Relaxed structures: Pm-3m KZnF3(100) on Pbam PbZrO3(001)

4 cells of KZnF3(100) on 1 of PbZrO3(001), with [011] along [100]; the film is strained by +3.5% and +3.1% in the plane and −2.0% along its normal. The learned potential PET-MAD placed the film on the substrate, for up to three pairs of terminations. DFT then relaxed up to 6 Å on each side of the interface, with the rest of the substrate held and the rest of the film rigid, and the same atoms of each slab alone.

The interface (60 F, 20 K, 72 O, 24 Pb, 20 Zn and 24 Zr atoms), relaxed in r2SCAN+rVV10:
220
Lattice="5.8805 0 0 0 11.8044 0 0 0 56" pbc="T T F"
Pb 1.123 1.361 6.668
Pb 4.069 4.543 6.676
Pb 1.805 7.257 6.683
Pb 4.75 10.448 6.683
O 4.814 0.945 6.806
O 1.878 4.953 6.807
O 3.997 6.843 6.809
O 1.06 10.867 6.808
O 0.334 2.697 8.488
O 3.272 3.201 8.487
O 2.614 8.608 8.488
O 5.556 9.095 8.483
Zr 4.384 1.483 8.773
Zr 1.443 4.419 8.774
O 5.875 5.896 8.841
Zr 4.435 7.383 8.773
Zr 1.496 10.324 8.773
O 2.944 11.802 8.844
O 2.935 5.903 9.311
O 5.878 11.8 9.313
Pb 1.174 1.439 10.848
O 4.551 1.85 10.836
O 1.608 4.05 10.836
Pb 4.113 4.468 10.849
Pb 1.763 7.347 10.85
O 4.275 7.749 10.835
O 1.337 9.956 10.836
Pb 4.701 10.369 10.85
O 0 0 12.5
O 2.94 5.902 12.5
O 2.94 0 12.707
O 0 5.902 12.707
Zr 4.36 1.469 12.887
Zr 1.42 4.433 12.887
Zr 4.46 7.371 12.887
Zr 1.52 10.335 12.887
O 0.182 2.816 13.153
O 3.122 3.086 13.153
O 2.759 8.718 13.153
O 5.699 8.989 13.153
O 4.705 1.11 14.939
Pb 1.231 1.52 14.939
Pb 4.172 4.382 14.939
O 1.764 4.792 14.939
O 4.116 7.013 14.939
Pb 1.709 7.422 14.939
Pb 4.649 10.284 14.939
O 1.176 10.694 14.939
O 0.182 2.816 16.724
O 3.122 3.086 16.724
O 2.759 8.718 16.724
O 5.699 8.989 16.724
Zr 4.36 1.469 16.99
Zr 1.42 4.433 16.99
Zr 4.46 7.371 16.99
Zr 1.52 10.335 16.99
O 2.94 0 17.17
O 0 5.902 17.17
O 0 0 17.377
O 2.94 5.902 17.377
Pb 1.189 1.45 19.035
O 4.562 1.858 19.035
O 1.622 4.045 19.035
Pb 4.129 4.452 19.035
Pb 1.752 7.352 19.035
O 4.259 7.76 19.035
O 1.319 9.947 19.035
Pb 4.692 10.354 19.035
O 0 0 20.693
O 2.94 5.902 20.693
O 2.94 0 20.9
O 0 5.902 20.9
Zr 4.36 1.469 21.08
Zr 1.42 4.433 21.08
Zr 4.46 7.371 21.08
Zr 1.52 10.335 21.08
O 0.182 2.816 21.346
O 3.122 3.086 21.346
O 2.759 8.718 21.346
O 5.699 8.989 21.346
O 4.705 1.11 23.132
Pb 1.231 1.52 23.132
Pb 4.172 4.382 23.132
O 1.764 4.792 23.132
O 4.116 7.013 23.132
Pb 1.709 7.422 23.132
Pb 4.649 10.284 23.132
O 1.176 10.694 23.132
O 0.146 2.861 24.912
O 3.105 3.053 24.931
O 2.733 8.686 24.896
O 5.722 8.979 24.937
Zr 4.396 1.454 25.179
Zr 1.413 4.433 25.16
Zr 4.446 7.402 25.164
Zr 1.462 10.377 25.186
O 3.078 11.68 25.317
O 0.008 5.923 25.388
O 0.096 0.059 25.533
O 2.957 5.88 25.575
O 1.658 4.068 27.235
Pb 4.08 4.519 27.246
Pb 1.716 7.375 27.179
O 4.159 7.777 27.218
O 1.752 10.013 27.248
O 4.482 1.668 27.26
Pb 4.199 10.484 27.314
Pb 1.207 1.561 27.46
O 2.93 5.934 28.82
O 2.957 0.02 28.959
O 5.875 8.881 29.124
O 0.081 2.902 29.162
Zr 1.386 4.425 29.247
Zr 4.427 7.464 29.213
Zr 1.425 10.27 29.243
Zr 4.33 1.514 29.269
O 0.044 0.059 29.478
O 5.875 5.944 29.518
O 2.991 3.049 29.61
O 2.967 8.898 29.642
F 1.568 4.579 31.433
F 4.447 7.433 31.44
F 1.558 10.463 31.446
Zn 0.148 0.17 31.538
F 4.482 1.55 31.472
Zn 3.077 3.131 31.59
Zn 0.11 6.07 31.565
Zn 3.082 9.019 31.597
F 1.58 1.604 31.765
F 4.534 4.553 31.786
F 1.531 7.504 31.79
F 4.542 10.469 31.77
F 0.12 0.143 33.529
K 3.062 0.147 33.542
K 0.119 3.088 33.547
F 3.031 3.097 33.539
F 0.095 6.028 33.545
K 3.045 6.052 33.55
K 0.118 9.007 33.55
F 3.051 8.991 33.538
Zn 0.113 0.143 35.502
F 1.583 1.618 35.523
F 4.522 1.619 35.496
Zn 3.051 3.094 35.514
F 1.581 4.568 35.507
F 4.516 4.566 35.525
Zn 0.108 6.043 35.509
F 1.581 7.522 35.519
F 4.519 7.523 35.504
Zn 3.052 8.996 35.514
F 1.585 10.47 35.501
F 4.522 10.471 35.518
F 0.111 0.142 37.477
K 3.051 0.142 37.477
K 0.111 3.094 37.477
F 3.051 3.094 37.477
F 0.111 6.045 37.477
K 3.051 6.045 37.477
K 0.111 8.996 37.477
F 3.051 8.996 37.477
Zn 0.111 0.142 39.455
F 1.581 1.618 39.455
F 4.521 1.618 39.455
Zn 3.051 3.094 39.455
F 1.581 4.569 39.455
F 4.521 4.569 39.455
Zn 0.111 6.045 39.455
F 1.581 7.52 39.455
F 4.521 7.52 39.455
Zn 3.051 8.996 39.455
F 1.581 10.471 39.455
F 4.521 10.471 39.455
F 0.111 0.142 41.432
K 3.051 0.142 41.432
K 0.111 3.094 41.432
F 3.051 3.094 41.432
F 0.111 6.045 41.432
K 3.051 6.045 41.432
K 0.111 8.996 41.432
F 3.051 8.996 41.432
Zn 0.111 0.142 43.409
F 1.581 1.618 43.409
F 4.521 1.618 43.409
Zn 3.051 3.094 43.409
F 1.581 4.569 43.409
F 4.521 4.569 43.409
Zn 0.111 6.045 43.409
F 1.581 7.52 43.409
F 4.521 7.52 43.409
Zn 3.051 8.996 43.409
F 1.581 10.471 43.409
F 4.521 10.471 43.409
K 3.049 0.14 45.332
K 0.109 3.091 45.332
K 3.049 6.043 45.332
K 0.109 8.994 45.332
F 0.111 0.143 45.382
F 3.051 3.094 45.382
F 0.111 6.045 45.382
F 3.051 8.996 45.382
F 1.581 1.617 47.312
F 4.52 1.621 47.312
F 1.58 4.572 47.312
F 4.521 4.568 47.312
F 1.581 7.519 47.312
F 4.52 7.523 47.312
F 1.58 10.474 47.312
F 4.521 10.47 47.312
Zn 0.108 0.141 47.371
Zn 3.048 3.093 47.371
Zn 0.108 6.044 47.371
Zn 3.048 8.995 47.371
K 3.052 0.144 49.1
K 0.112 3.095 49.1
K 3.052 6.047 49.1
K 0.112 8.998 49.1
F 0.108 0.144 49.316
F 3.048 3.095 49.316
F 0.108 6.046 49.316
F 3.048 8.998 49.316

The strained slab of Pm-3m KZnF3(100) alone (60 F, 20 K and 20 Zn atoms), relaxed in r2SCAN+rVV10:
100
Lattice="5.8805 0 0 0 11.8044 0 0 0 32" pbc="T T F"
F 1.327 1.336 7.098
F 4.267 1.54 7.099
F 1.525 4.287 7.099
F 4.465 4.49 7.099
F 1.326 7.237 7.099
F 4.266 7.442 7.098
F 1.526 10.189 7.098
F 4.466 10.393 7.099
Zn 2.895 2.912 7.173
Zn 5.838 5.861 7.173
Zn 2.896 8.815 7.173
Zn 5.838 11.766 7.173
F 2.895 2.912 9.13
K 5.836 2.913 9.061
K 2.898 5.865 9.06
F 5.837 5.862 9.13
F 2.895 8.814 9.13
K 5.837 8.815 9.059
K 2.897 11.767 9.061
F 5.838 11.765 9.13
F 1.427 1.435 11.088
F 4.367 1.435 11.087
Zn 2.897 2.911 11.101
F 1.426 4.387 11.088
F 4.367 4.386 11.087
Zn 5.837 5.862 11.101
F 1.427 7.338 11.088
F 4.367 7.337 11.087
Zn 2.897 8.813 11.101
F 1.427 10.289 11.088
F 4.367 10.288 11.087
Zn 5.837 11.764 11.101
F 2.897 2.911 13.066
K 5.838 2.911 13.066
K 2.897 5.862 13.066
F 5.838 5.862 13.066
F 2.897 8.813 13.066
K 5.838 8.813 13.066
K 2.897 11.764 13.066
F 5.838 11.764 13.066
F 1.427 1.435 15.043
F 4.368 1.435 15.043
Zn 2.897 2.911 15.043
F 1.427 4.386 15.043
F 4.368 4.386 15.043
Zn 5.838 5.862 15.043
F 1.427 7.337 15.043
F 4.368 7.337 15.043
Zn 2.897 8.813 15.043
F 1.427 10.288 15.043
F 4.368 10.288 15.043
Zn 5.838 11.764 15.043
F 2.897 2.911 17.02
K 5.838 2.911 17.02
K 2.897 5.862 17.02
F 5.838 5.862 17.02
F 2.897 8.813 17.02
K 5.838 8.813 17.02
K 2.897 11.764 17.02
F 5.838 11.764 17.02
F 1.427 1.435 18.997
F 4.368 1.435 18.997
Zn 2.897 2.911 18.997
F 1.427 4.386 18.997
F 4.368 4.386 18.997
Zn 5.838 5.862 18.997
F 1.427 7.337 18.997
F 4.368 7.337 18.997
Zn 2.897 8.813 18.997
F 1.427 10.288 18.997
F 4.368 10.288 18.997
Zn 5.838 11.764 18.997
K 5.836 2.909 20.921
K 2.896 5.86 20.921
K 5.836 8.811 20.921
K 2.896 11.762 20.921
F 2.898 2.911 20.97
F 5.838 5.862 20.97
F 2.898 8.813 20.97
F 5.838 11.764 20.97
F 1.428 1.434 22.9
F 4.367 1.438 22.901
F 1.426 4.389 22.901
F 4.368 4.385 22.9
F 1.428 7.336 22.9
F 4.367 7.34 22.901
F 1.426 10.291 22.901
F 4.368 10.287 22.9
Zn 2.895 2.91 22.96
Zn 5.835 5.861 22.96
Zn 2.895 8.812 22.96
Zn 5.835 11.763 22.96
K 5.839 2.913 24.688
K 2.899 5.864 24.688
K 5.839 8.815 24.688
K 2.899 11.766 24.688
F 2.895 2.912 24.905
F 5.835 5.864 24.905
F 2.895 8.815 24.905
F 5.835 11.766 24.905

The interface (60 F, 20 K, 72 O, 24 Pb, 20 Zn and 24 Zr atoms), relaxed in r2SCAN+rVV10:
220
Lattice="5.8805 0 0 0 11.8044 0 0 0 56" pbc="T T F"
Pb 0.816 1.592 6.56
Pb 3.758 4.315 6.559
Pb 1.85 7.668 6.902
O 4.185 7.847 6.863
O 1.24 9.854 6.863
Pb 4.792 10.034 6.896
O 4.606 2.264 7.026
O 1.671 3.641 7.025
O 0.28 0.316 8.453
O 3.228 5.578 8.458
O 0.258 6.092 8.694
O 3.192 11.617 8.691
Zr 4.489 7.271 8.829
Zr 1.544 10.436 8.828
Zr 4.364 1.495 8.963
Zr 1.427 4.406 8.962
O 2.529 8.52 8.968
O 5.467 9.186 8.967
O 2.973 2.888 9.47
O 0.034 3.013 9.467
O 4.12 7.146 10.893
O 1.182 10.557 10.892
O 4.71 1.018 10.972
Pb 1.242 1.542 10.95
Pb 4.179 4.365 10.95
O 1.774 4.884 10.973
Pb 1.685 7.46 10.961
Pb 4.629 10.252 10.963
O 0.182 2.816 12.734
O 3.122 3.086 12.734
O 2.759 8.718 12.734
O 5.699 8.989 12.734
Zr 4.36 1.469 12.999
Zr 1.42 4.433 12.999
Zr 4.46 7.371 12.999
Zr 1.52 10.335 12.999
O 2.94 0 13.18
O 0 5.902 13.18
O 0 0 13.387
O 2.94 5.902 13.387
Pb 1.189 1.45 15.045
O 4.562 1.858 15.045
O 1.622 4.045 15.045
Pb 4.129 4.452 15.045
Pb 1.752 7.352 15.045
O 4.259 7.76 15.045
O 1.319 9.947 15.045
Pb 4.692 10.354 15.045
O 0 0 16.702
O 2.94 5.902 16.702
O 2.94 0 16.909
O 0 5.902 16.909
Zr 4.36 1.469 17.09
Zr 1.42 4.433 17.09
Zr 4.46 7.371 17.09
Zr 1.52 10.335 17.09
O 0.182 2.816 17.355
O 3.122 3.086 17.355
O 2.759 8.718 17.355
O 5.699 8.989 17.355
O 4.705 1.11 19.141
Pb 1.231 1.52 19.141
Pb 4.172 4.382 19.141
O 1.764 4.792 19.141
O 4.116 7.013 19.141
Pb 1.709 7.422 19.141
Pb 4.649 10.284 19.141
O 1.176 10.694 19.141
O 0.182 2.816 20.927
O 3.122 3.086 20.927
O 2.759 8.718 20.927
O 5.699 8.989 20.927
Zr 4.36 1.469 21.192
Zr 1.42 4.433 21.192
Zr 4.46 7.371 21.192
Zr 1.52 10.335 21.192
O 2.94 0 21.373
O 0 5.902 21.373
O 0 0 21.58
O 2.94 5.902 21.58
Pb 1.189 1.45 23.238
O 4.562 1.858 23.238
O 1.622 4.045 23.238
Pb 4.129 4.452 23.238
Pb 1.752 7.352 23.238
O 4.259 7.76 23.238
O 1.319 9.947 23.238
Pb 4.692 10.354 23.238
O 0 0 24.895
O 2.94 5.902 24.895
O 2.946 11.799 25.109
O 5.873 5.901 25.159
Zr 4.347 1.493 25.271
Zr 1.425 4.429 25.265
Zr 4.446 7.39 25.271
Zr 1.531 10.321 25.272
O 0.188 2.8 25.502
O 5.692 9.005 25.513
O 3.116 3.091 25.55
O 2.762 8.716 25.59
O 4.714 1.114 27.329
Pb 1.22 1.614 27.311
Pb 4.659 10.241 27.318
O 1.165 10.693 27.331
O 1.62 4.63 27.355
O 4.299 7.117 27.357
Pb 4.197 4.532 27.522
Pb 1.629 7.358 27.575
O 0.02 2.946 28.999
O 5.865 8.842 28.983
O 2.946 0.004 29.244
Zr 4.392 1.409 29.314
O 2.934 5.901 29.279
Zr 1.502 10.441 29.315
Zr 1.442 4.412 29.367
Zr 4.439 7.396 29.363
O 2.979 2.971 29.606
O 2.871 8.812 29.566
O 5.869 5.893 29.692
O 5.864 11.794 29.757
F 4.417 1.493 31.546
F 1.413 10.256 31.535
F 1.431 4.365 31.572
F 4.385 7.393 31.564
Zn 2.924 2.908 31.661
Zn 5.828 5.856 31.694
Zn 2.853 8.8 31.651
Zn 5.821 11.751 31.706
F 1.474 1.454 31.89
F 4.381 4.402 31.88
F 1.42 7.34 31.866
F 4.325 10.268 31.87
F 2.924 2.93 33.644
K 5.854 2.912 33.647
K 2.894 5.861 33.646
F 5.842 5.876 33.648
F 2.872 8.804 33.64
K 2.892 11.76 33.642
F 5.836 11.755 33.641
K 5.821 8.811 33.651
F 1.428 1.434 35.617
F 4.372 1.432 35.606
Zn 2.901 2.912 35.613
F 1.428 4.388 35.607
F 4.373 4.389 35.632
Zn 5.837 5.863 35.621
F 1.421 7.338 35.633
F 4.364 7.337 35.606
Zn 2.891 8.812 35.612
F 1.422 10.292 35.608
F 4.364 10.289 35.621
Zn 5.836 11.764 35.621
F 2.897 2.912 37.583
K 5.837 2.912 37.583
K 2.897 5.863 37.583
F 5.837 5.863 37.583
F 2.897 8.814 37.583
K 5.837 8.814 37.583
K 2.897 11.765 37.583
F 5.837 11.765 37.583
F 1.427 1.436 39.561
F 4.367 1.436 39.561
Zn 2.897 2.912 39.561
F 1.427 4.387 39.561
F 4.367 4.387 39.561
Zn 5.837 5.863 39.561
F 1.427 7.338 39.561
F 4.367 7.338 39.561
Zn 2.897 8.814 39.561
F 1.427 10.289 39.561
F 4.367 10.289 39.561
Zn 5.837 11.765 39.561
F 2.897 2.912 41.538
K 5.837 2.912 41.538
K 2.897 5.863 41.538
F 5.837 5.863 41.538
F 2.897 8.814 41.538
K 5.837 8.814 41.538
K 2.897 11.765 41.538
F 5.837 11.765 41.538
F 1.427 1.436 43.515
F 4.367 1.436 43.515
Zn 2.897 2.912 43.515
F 1.427 4.387 43.515
F 4.367 4.387 43.515
Zn 5.837 5.863 43.515
F 1.427 7.338 43.515
F 4.367 7.338 43.515
Zn 2.897 8.814 43.515
F 1.427 10.289 43.515
F 4.367 10.289 43.515
Zn 5.837 11.765 43.515
K 5.835 2.909 45.439
K 2.895 5.861 45.439
K 5.835 8.812 45.439
K 2.895 11.763 45.439
F 2.897 2.912 45.488
F 5.838 5.863 45.488
F 2.897 8.814 45.488
F 5.838 11.765 45.488
F 1.427 1.435 47.418
F 4.366 1.439 47.419
F 1.426 4.39 47.419
F 4.367 4.386 47.418
F 1.427 7.337 47.418
F 4.366 7.341 47.419
F 1.426 10.292 47.419
F 4.367 10.288 47.418
Zn 2.894 2.91 47.478
Zn 5.834 5.862 47.478
Zn 2.894 8.813 47.478
Zn 5.834 11.764 47.478
K 5.839 2.913 49.206
K 2.898 5.864 49.206
K 5.839 8.816 49.206
K 2.898 11.767 49.206
F 2.894 2.913 49.423
F 5.834 5.864 49.423
F 2.894 8.816 49.423
F 5.834 11.767 49.423

The interface (60 F, 20 K, 72 O, 24 Pb, 20 Zn and 24 Zr atoms), relaxed in r2SCAN+rVV10:
220
Lattice="5.8805 0 0 0 11.8044 0 0 0 56" pbc="T T F"
Pb 0.816 1.592 6.625
Pb 3.758 4.315 6.624
O 4.185 7.847 6.929
O 1.24 9.854 6.928
Pb 1.85 7.668 6.967
Pb 4.792 10.034 6.961
O 4.606 2.264 7.091
O 1.671 3.641 7.091
O 0.28 0.316 8.518
O 3.228 5.578 8.523
O 0.258 6.092 8.76
O 3.192 11.617 8.756
Zr 4.489 7.271 8.894
Zr 1.544 10.436 8.893
Zr 4.364 1.495 9.028
Zr 1.427 4.406 9.028
O 2.529 8.52 9.034
O 5.467 9.186 9.033
O 2.973 2.888 9.535
O 0.034 3.013 9.533
O 4.71 1.018 11.037
Pb 1.242 1.542 11.015
Pb 4.179 4.365 11.016
O 1.774 4.884 11.038
O 4.12 7.146 10.958
Pb 1.685 7.46 11.026
Pb 4.629 10.252 11.028
O 1.182 10.557 10.957
O 0.182 2.816 12.799
O 3.122 3.086 12.799
O 2.759 8.718 12.799
O 5.699 8.989 12.799
Zr 4.36 1.469 13.065
Zr 1.42 4.433 13.065
Zr 4.46 7.371 13.065
Zr 1.52 10.335 13.065
O 2.94 0 13.245
O 0 5.902 13.245
O 0 0 13.452
O 2.94 5.902 13.452
Pb 1.189 1.45 15.11
O 4.562 1.858 15.11
O 1.622 4.045 15.11
Pb 4.129 4.452 15.11
Pb 1.752 7.352 15.11
O 4.259 7.76 15.11
O 1.319 9.947 15.11
Pb 4.692 10.354 15.11
O 0 0 16.768
O 2.94 5.902 16.768
O 2.94 0 16.975
O 0 5.902 16.975
Zr 4.36 1.469 17.155
Zr 1.42 4.433 17.155
Zr 4.46 7.371 17.155
Zr 1.52 10.335 17.155
O 0.182 2.816 17.42
O 3.122 3.086 17.42
O 2.759 8.718 17.42
O 5.699 8.989 17.42
O 4.705 1.11 19.206
Pb 1.231 1.52 19.206
Pb 4.172 4.382 19.206
O 1.764 4.792 19.206
O 4.116 7.013 19.206
Pb 1.709 7.422 19.206
Pb 4.649 10.284 19.206
O 1.176 10.694 19.206
O 0.182 2.816 20.992
O 3.122 3.086 20.992
O 2.759 8.718 20.992
O 5.699 8.989 20.992
Zr 4.36 1.469 21.258
Zr 1.42 4.433 21.258
Zr 4.46 7.371 21.258
Zr 1.52 10.335 21.258
O 2.94 0 21.438
O 0 5.902 21.438
O 0 0 21.645
O 2.94 5.902 21.645
Pb 1.189 1.45 23.303
O 4.562 1.858 23.303
O 1.622 4.045 23.303
Pb 4.129 4.452 23.303
Pb 1.752 7.352 23.303
O 4.259 7.76 23.303
O 1.319 9.947 23.303
Pb 4.692 10.354 23.303
O 0 0 24.961
O 2.94 5.902 24.961
O 2.941 0 25.145
O 0 5.902 25.146
Zr 4.36 1.463 25.34
Zr 1.42 4.44 25.34
Zr 4.46 7.364 25.34
Zr 1.52 10.343 25.34
O 0.173 2.827 25.637
O 3.112 3.075 25.637
O 2.769 8.73 25.636
O 5.709 8.977 25.637
O 4.654 1.139 27.401
O 1.714 4.761 27.401
O 4.167 7.043 27.401
O 1.229 10.662 27.401
Pb 1.248 1.605 27.479
Pb 4.188 4.299 27.48
Pb 1.689 7.509 27.475
Pb 4.632 10.2 27.478
O 0.113 2.891 29.232
O 3.053 3.009 29.232
O 2.824 8.788 29.234
O 5.764 8.916 29.232
Zr 4.408 1.398 29.396
Zr 1.467 4.504 29.396
Zr 4.412 7.301 29.395
Zr 1.473 10.405 29.396
O 0.004 5.905 29.645
O 2.945 11.799 29.646
O 0.005 0.002 29.746
O 2.945 5.897 29.748
K 1.463 1.481 31.592
F 4.402 1.69 31.566
F 1.458 4.21 31.567
K 4.407 4.42 31.592
K 1.479 7.382 31.591
F 4.424 7.592 31.566
F 1.48 10.112 31.567
K 4.421 10.322 31.591
Zn 4.411 1.484 33.538
Zn 1.471 4.415 33.538
F 0.002 5.901 33.474
F 2.943 5.9 33.475
Zn 4.414 7.386 33.538
Zn 1.474 10.317 33.538
F 0.003 11.802 33.477
F 2.942 11.802 33.473
F 0 2.949 33.614
F 2.939 2.951 33.612
F 0.006 8.852 33.614
F 2.945 8.851 33.612
F 4.41 1.419 35.509
K 1.474 1.467 35.511
K 4.413 4.431 35.512
F 1.472 4.479 35.508
F 4.414 7.322 35.508
K 1.473 7.369 35.511
K 4.418 10.334 35.512
F 1.474 10.381 35.507
Zn 4.413 1.473 37.475
F 0.003 2.949 37.475
F 2.943 2.949 37.475
Zn 1.473 4.424 37.475
F 0.003 5.9 37.475
F 2.943 5.9 37.475
Zn 4.413 7.375 37.475
F 0.003 8.851 37.475
F 2.943 8.851 37.475
Zn 1.473 10.327 37.475
F 0.003 11.802 37.475
F 2.943 11.802 37.475
K 1.473 1.473 39.452
F 4.413 1.473 39.452
F 1.473 4.424 39.452
K 4.413 4.424 39.452
K 1.473 7.375 39.452
F 4.413 7.375 39.452
F 1.473 10.327 39.452
K 4.413 10.327 39.452
Zn 4.413 1.473 41.429
F 0.003 2.949 41.429
F 2.943 2.949 41.429
Zn 1.473 4.424 41.429
F 0.003 5.9 41.429
F 2.943 5.9 41.429
Zn 4.413 7.375 41.429
F 0.003 8.851 41.429
F 2.943 8.851 41.429
Zn 1.473 10.327 41.429
F 0.003 11.802 41.429
F 2.943 11.802 41.429
K 1.473 1.473 43.407
F 4.413 1.473 43.407
F 1.473 4.424 43.407
K 4.413 4.424 43.407
K 1.473 7.375 43.407
F 4.413 7.375 43.407
F 1.473 10.327 43.407
K 4.413 10.327 43.407
F 0 0.001 45.376
Zn 4.41 1.472 45.373
F 0.002 2.947 45.375
F 2.94 2.952 45.376
Zn 1.47 4.423 45.373
F 0 5.903 45.376
F 2.942 5.898 45.375
Zn 4.41 7.375 45.373
F 0.002 8.85 45.375
F 2.94 8.854 45.376
Zn 1.47 10.326 45.373
F 2.942 11.801 45.375
F 4.413 1.474 47.342
F 1.473 4.426 47.342
F 4.413 7.377 47.342
F 1.473 10.328 47.342
K 1.47 1.473 47.411
K 4.41 4.424 47.411
K 1.47 7.375 47.411
K 4.41 10.326 47.411
F 0.004 0.001 49.349
Zn 4.41 1.471 49.299
F 5.878 2.95 49.348
F 2.944 2.952 49.349
Zn 1.47 4.422 49.299
F 0.004 5.903 49.349
F 2.937 5.901 49.348
Zn 4.41 7.373 49.299
F 2.944 8.854 49.349
F 5.878 8.852 49.348
Zn 1.47 10.325 49.299
F 2.937 11.803 49.348

The strained slab of Pm-3m KZnF3(100) alone (60 F, 20 K and 20 Zn atoms), relaxed in r2SCAN+rVV10:
100
Lattice="5.8805 0 0 0 11.8044 0 0 0 32" pbc="T T F"
F 4.413 1.473 7.111
F 1.472 4.425 7.111
F 4.413 7.376 7.111
F 1.472 10.327 7.111
K 1.474 1.473 7.328
K 4.414 4.424 7.328
K 1.474 7.375 7.328
K 4.414 10.326 7.328
Zn 4.412 1.47 9.055
F 0.005 2.947 9.112
F 2.943 2.949 9.112
Zn 1.472 4.421 9.055
F 0.003 5.9 9.112
F 2.945 5.898 9.112
Zn 4.412 7.373 9.055
F 0.005 8.849 9.112
F 2.943 8.851 9.112
Zn 1.472 10.324 9.055
F 0.003 11.802 9.112
F 2.945 11.8 9.112
F 4.414 1.471 11.043
F 1.474 4.422 11.043
F 4.414 7.373 11.043
F 1.474 10.324 11.043
K 1.475 1.472 11.093
K 4.415 4.423 11.093
K 1.475 7.374 11.093
K 4.415 10.325 11.093
Zn 4.415 1.472 13.016
F 0.004 2.947 13.016
F 2.945 2.947 13.016
Zn 1.474 4.423 13.016
F 0.004 5.898 13.016
F 2.945 5.898 13.016
Zn 4.415 7.374 13.016
F 0.004 8.849 13.016
F 2.945 8.849 13.016
Zn 1.474 10.325 13.016
F 0.004 11.8 13.016
F 2.945 11.8 13.016
K 1.474 1.472 14.993
F 4.415 1.472 14.993
F 1.474 4.423 14.993
K 4.415 4.423 14.993
K 1.474 7.374 14.993
F 4.415 7.374 14.993
F 1.474 10.325 14.993
K 4.415 10.325 14.993
Zn 4.415 1.472 16.97
F 0.004 2.947 16.97
F 2.945 2.947 16.97
Zn 1.474 4.423 16.97
F 0.004 5.898 16.97
F 2.945 5.898 16.97
Zn 4.415 7.374 16.97
F 0.004 8.849 16.97
F 2.945 8.849 16.97
Zn 1.474 10.325 16.97
F 0.004 11.8 16.97
F 2.945 11.8 16.97
K 1.474 1.472 18.948
F 4.415 1.472 18.948
F 1.474 4.423 18.948
K 4.415 4.423 18.948
K 1.474 7.374 18.948
F 4.415 7.374 18.948
F 1.474 10.325 18.948
K 4.415 10.325 18.948
F 0.002 0 20.916
Zn 4.412 1.471 20.914
F 0.003 2.946 20.916
F 2.942 2.951 20.916
Zn 1.471 4.422 20.914
F 0.002 5.902 20.916
F 2.943 5.897 20.916
Zn 4.412 7.373 20.914
F 0.003 8.848 20.916
F 2.942 8.853 20.916
Zn 1.471 10.324 20.914
F 2.943 11.799 20.916
F 4.414 1.473 22.883
F 1.474 4.424 22.883
F 4.414 7.375 22.883
F 1.474 10.326 22.883
K 1.471 1.472 22.952
K 4.412 4.423 22.952
K 1.471 7.374 22.952
K 4.412 10.325 22.952
Zn 4.412 1.47 24.84
Zn 1.472 4.421 24.84
Zn 4.412 7.372 24.84
Zn 1.472 10.323 24.84
F 0.005 0 24.889
F 5.879 2.948 24.889
F 2.945 2.951 24.889
F 0.005 5.902 24.889
F 2.939 5.899 24.889
F 2.945 8.853 24.889
F 5.879 8.85 24.889
F 2.939 11.801 24.889
